Relaxed structures: Fm-3m TiN(100) on P42/mnm CoGa3(001)

4 cells of TiN(100) on 1 of CoGa3(001), with [01-1] along [100]; the film is strained by +2.9% and +2.9% in the plane and −0.9% along its normal. The learned potential PET-MAD placed the film on the substrate, for up to three pairs of terminations. DFT then relaxed up to 6 Å on each side of the interface, with the rest of the substrate held and the rest of the film rigid, and the same atoms of each slab alone.

The interface (8 Co, 24 Ga, 24 N and 24 Ti atoms), relaxed in r2SCAN+rVV10:
80
Lattice="6.1609 0 0 0 6.1609 0 0 0 38.4" pbc="T T F"
Ga 5.312 0.841 7.442
Ga 4.166 4.168 7.439
Ga 1.99 1.985 7.452
Ga 0.845 5.329 7.458
Ga 6.16 3.079 8.795
Ga 3.087 6.156 8.798
Co 4.025 2.134 8.859
Co 2.136 4.019 8.865
Ga 2.129 2.125 10.4
Ga 4.037 4.032 10.395
Ga 5.211 0.948 10.527
Ga 0.946 5.214 10.523
Ga 3.08 0 12.062
Co 0.956 0.956 12.062
Ga 0 3.08 12.062
Co 5.205 5.205 12.062
Ga 5.204 0.948 13.581
Ga 0.946 5.204 13.58
Ga 2.153 2.157 13.675
Ga 4.06 4.062 13.748
Co 4.04 2.139 15.206
Co 2.135 4.044 15.208
Ga 2.954 0.056 15.322
Ga 0.053 2.953 15.329
Ga 2.229 2.232 16.817
Ga 4.082 4.089 16.793
Ga 0.908 5.052 16.95
Ga 5.039 0.919 16.956
Co 0.913 0.924 18.042
Ga 5.977 2.946 18.507
Ga 2.933 5.985 18.507
Co 5.234 5.245 18.562
Ti 1.162 1.176 20.355
N 2.66 2.674 20.544
N 5.695 5.709 20.466
Ti 4.231 1.103 20.597
N 5.696 2.64 20.567
Ti 4.102 4.116 20.579
Ti 1.088 4.247 20.596
N 2.626 5.711 20.567
N 1.096 1.111 22.561
N 4.181 1.107 22.589
Ti 2.615 2.63 22.625
Ti 5.746 2.63 22.618
N 1.092 4.196 22.589
N 4.177 4.192 22.593
Ti 2.615 5.761 22.618
Ti 5.739 5.754 22.578
Ti 1.112 1.128 24.702
Ti 4.199 1.092 24.674
N 2.639 2.653 24.707
N 5.72 2.654 24.705
Ti 1.077 4.213 24.674
Ti 4.167 4.182 24.688
N 2.638 5.735 24.705
N 5.718 5.733 24.685
N 1.1 1.114 26.767
N 4.181 1.114 26.767
Ti 2.637 2.655 26.79
Ti 5.718 2.655 26.79
N 1.1 4.194 26.767
N 4.181 4.194 26.767
Ti 2.637 5.735 26.79
Ti 5.718 5.735 26.79
Ti 1.099 1.113 28.855
Ti 4.18 1.113 28.855
N 2.641 2.654 28.875
N 5.721 2.654 28.875
Ti 1.099 4.193 28.855
Ti 4.18 4.193 28.855
N 2.641 5.734 28.875
N 5.721 5.734 28.875
Ti 2.641 2.652 30.828
Ti 5.721 2.652 30.828
Ti 2.641 5.733 30.828
Ti 5.721 5.733 30.828
N 1.103 1.114 30.983
N 4.184 1.114 30.983
N 1.103 4.195 30.983
N 4.184 4.195 30.983

The strained slab of Fm-3m TiN(100) alone (24 N and 24 Ti atoms), relaxed in r2SCAN+rVV10:
48
Lattice="6.1609 0 0 0 6.1609 0 0 0 24" pbc="T T F"
N 2.642 2.662 6.752
N 5.722 2.661 6.752
N 2.641 5.742 6.752
N 5.723 5.742 6.752
Ti 1.1 1.121 6.901
Ti 4.182 1.121 6.901
Ti 1.102 4.202 6.901
Ti 4.181 4.201 6.901
N 1.101 1.121 8.855
N 4.181 1.122 8.855
Ti 2.643 2.662 8.886
Ti 5.721 2.662 8.886
N 1.101 4.202 8.855
N 4.182 4.202 8.855
Ti 2.643 5.742 8.886
Ti 5.72 5.742 8.886
Ti 1.101 1.121 10.939
Ti 4.181 1.122 10.938
Ti 1.101 4.202 10.938
Ti 4.181 4.202 10.939
N 2.641 2.662 10.977
N 5.722 2.662 10.977
N 2.641 5.742 10.977
N 5.722 5.742 10.977
N 1.103 1.122 13.033
N 4.183 1.122 13.033
N 1.103 4.202 13.033
N 4.183 4.202 13.033
Ti 2.64 2.663 13.056
Ti 5.72 2.663 13.056
Ti 2.64 5.743 13.056
Ti 5.72 5.743 13.056
Ti 1.101 1.121 15.12
Ti 4.182 1.121 15.12
N 2.643 2.661 15.14
N 5.724 2.661 15.14
Ti 1.101 4.201 15.12
Ti 4.182 4.201 15.12
N 2.643 5.742 15.14
N 5.724 5.742 15.14
Ti 2.643 2.66 17.093
Ti 5.724 2.66 17.093
Ti 2.643 5.741 17.093
Ti 5.724 5.741 17.093
N 1.105 1.122 17.248
N 4.186 1.122 17.248
N 1.105 4.203 17.248
N 4.186 4.203 17.248

The interface (8 Co, 24 Ga, 24 N and 24 Ti atoms), relaxed in r2SCAN+rVV10:
80
Lattice="6.1609 0 0 0 6.1609 0 0 0 38.4" pbc="T T F"
Ga 4.087 3.989 6.896
Ga 0.22 5.156 7.202
Ga 3.041 0.098 7.892
Ga 0.124 2.591 7.941
Co 2.072 4.083 8.21
Co 4.018 2.149 8.357
Ga 2.092 2.106 9.685
Ga 4.053 4.075 9.718
Ga 5.223 0.882 9.839
Ga 0.975 5.18 9.93
Ga 6.143 3.065 11.349
Ga 3.079 0.009 11.362
Co 0.956 0.956 11.435
Co 5.202 5.205 11.443
Ga 5.228 0.933 12.971
Ga 2.147 2.147 13.048
Ga 4.013 4.013 13.048
Ga 0.933 5.228 12.971
Co 4.04 2.118 14.601
Co 2.123 4.036 14.553
Ga 6.152 3.095 14.658
Ga 3.081 6.151 14.676
Ga 2.092 2.108 16.073
Ga 5.216 0.933 16.244
Ga 4.024 3.982 16.158
Ga 1.01 5.136 16.328
Co 0.99 0.957 17.742
Co 5.243 5.208 17.666
Ga 0.108 3.165 18.043
Ga 2.979 5.635 18.02
Ga 2.689 1.8 19.039
Ga 5.205 0.922 19.109
N 2.413 0.987 21.114
N 5.501 1.007 21.1
N 2.416 4.11 21.053
N 5.497 4.072 21.092
Ti 3.92 5.53 21.147
Ti 0.887 5.566 21.128
Ti 0.891 2.599 21.16
Ti 3.99 2.626 21.169
N 0.876 5.624 23.131
Ti 2.412 1.003 23.15
Ti 5.491 1.003 23.156
N 0.883 2.549 23.151
N 3.951 2.546 23.175
Ti 2.411 4.087 23.178
Ti 5.505 4.087 23.192
N 3.953 5.622 23.154
Ti 0.866 2.539 25.238
Ti 3.962 2.534 25.245
Ti 0.869 5.628 25.234
Ti 3.96 5.628 25.239
N 2.414 1.001 25.261
N 5.494 1 25.261
N 2.414 4.083 25.27
N 5.494 4.082 25.273
N 0.876 2.543 27.328
N 3.956 2.543 27.328
N 0.876 5.623 27.328
N 3.956 5.623 27.328
Ti 2.413 1.003 27.351
Ti 5.493 1.003 27.351
Ti 2.413 4.083 27.351
Ti 5.493 4.083 27.351
N 2.417 1.002 29.435
N 5.497 1.002 29.435
Ti 0.875 2.542 29.415
Ti 3.955 2.542 29.415
N 2.417 4.082 29.435
N 5.497 4.082 29.435
Ti 0.875 5.622 29.415
Ti 3.955 5.622 29.415
Ti 2.417 1.001 31.388
Ti 5.497 1.001 31.388
Ti 2.417 4.081 31.388
Ti 5.497 4.081 31.388
N 0.879 2.543 31.543
N 3.959 2.543 31.543
N 0.879 5.624 31.543
N 3.959 5.624 31.543

The interface (8 Co, 24 Ga, 24 N and 24 Ti atoms), relaxed in r2SCAN+rVV10:
80
Lattice="6.1609 0 0 0 6.1609 0 0 0 38.4" pbc="T T F"
Ga 0.005 3.085 7.137
Ga 3.074 6.155 7.14
Co 0.914 0.916 7.522
Co 5.244 5.245 7.517
Ga 5.142 1.018 8.828
Ga 1.009 5.152 8.841
Ga 2.148 2.14 8.975
Ga 4.022 4.021 8.984
Ga 0.003 3.071 10.492
Ga 3.083 6.16 10.495
Co 4.03 2.131 10.57
Co 2.131 4.029 10.572
Ga 2.147 2.147 12.108
Ga 4.013 4.013 12.108
Ga 5.228 0.933 12.185
Ga 0.933 5.228 12.185
Co 0.967 0.965 13.718
Co 5.199 5.198 13.717
Ga 3.091 0.011 13.81
Ga 6.149 3.072 13.787
Ga 0.927 5.214 15.225
Ga 5.246 0.948 15.339
Ga 2.137 2.097 15.413
Ga 4.103 4.004 15.422
Co 2.178 3.997 16.739
Co 4.099 2.102 17.108
Ga 3.123 6.15 17.067
Ga 0.054 3.029 17.223
Ga 0.858 5.4 18.029
Ga 2.075 2.093 18.427
Ga 4.014 4.142 18.422
Ga 5.243 0.735 18.713
N 5.322 0.823 20.738
N 2.276 0.756 20.862
Ti 0.774 2.406 20.877
Ti 3.776 2.38 20.887
N 2.238 3.91 20.858
N 5.39 3.87 20.86
Ti 0.746 5.397 20.906
Ti 3.736 5.377 20.89
Ti 2.267 0.815 22.919
Ti 5.346 0.802 22.899
N 0.727 2.342 22.899
N 3.803 2.344 22.892
Ti 2.267 3.886 22.937
Ti 5.335 3.876 22.919
N 0.726 5.422 22.906
N 3.806 5.423 22.907
N 2.269 0.798 25.015
N 5.349 0.802 25.005
Ti 0.728 2.33 24.986
Ti 3.825 2.325 24.988
N 2.268 3.882 25.024
N 5.353 3.881 25.015
Ti 0.706 5.444 24.982
Ti 3.82 5.423 24.987
Ti 2.268 0.801 27.101
Ti 5.348 0.801 27.101
N 0.731 2.341 27.078
N 3.811 2.341 27.078
Ti 2.268 3.881 27.101
Ti 5.348 3.881 27.101
N 0.731 5.421 27.078
N 3.811 5.421 27.078
N 2.271 0.8 29.186
N 5.352 0.8 29.186
Ti 0.73 2.34 29.165
Ti 3.81 2.34 29.165
N 2.271 3.88 29.186
N 5.352 3.88 29.186
Ti 0.73 5.42 29.165
Ti 3.81 5.42 29.165
Ti 2.272 0.799 31.139
Ti 5.352 0.799 31.139
Ti 2.272 3.879 31.139
Ti 5.352 3.879 31.139
N 0.734 2.341 31.294
N 3.814 2.341 31.294
N 0.734 5.421 31.294
N 3.814 5.421 31.294
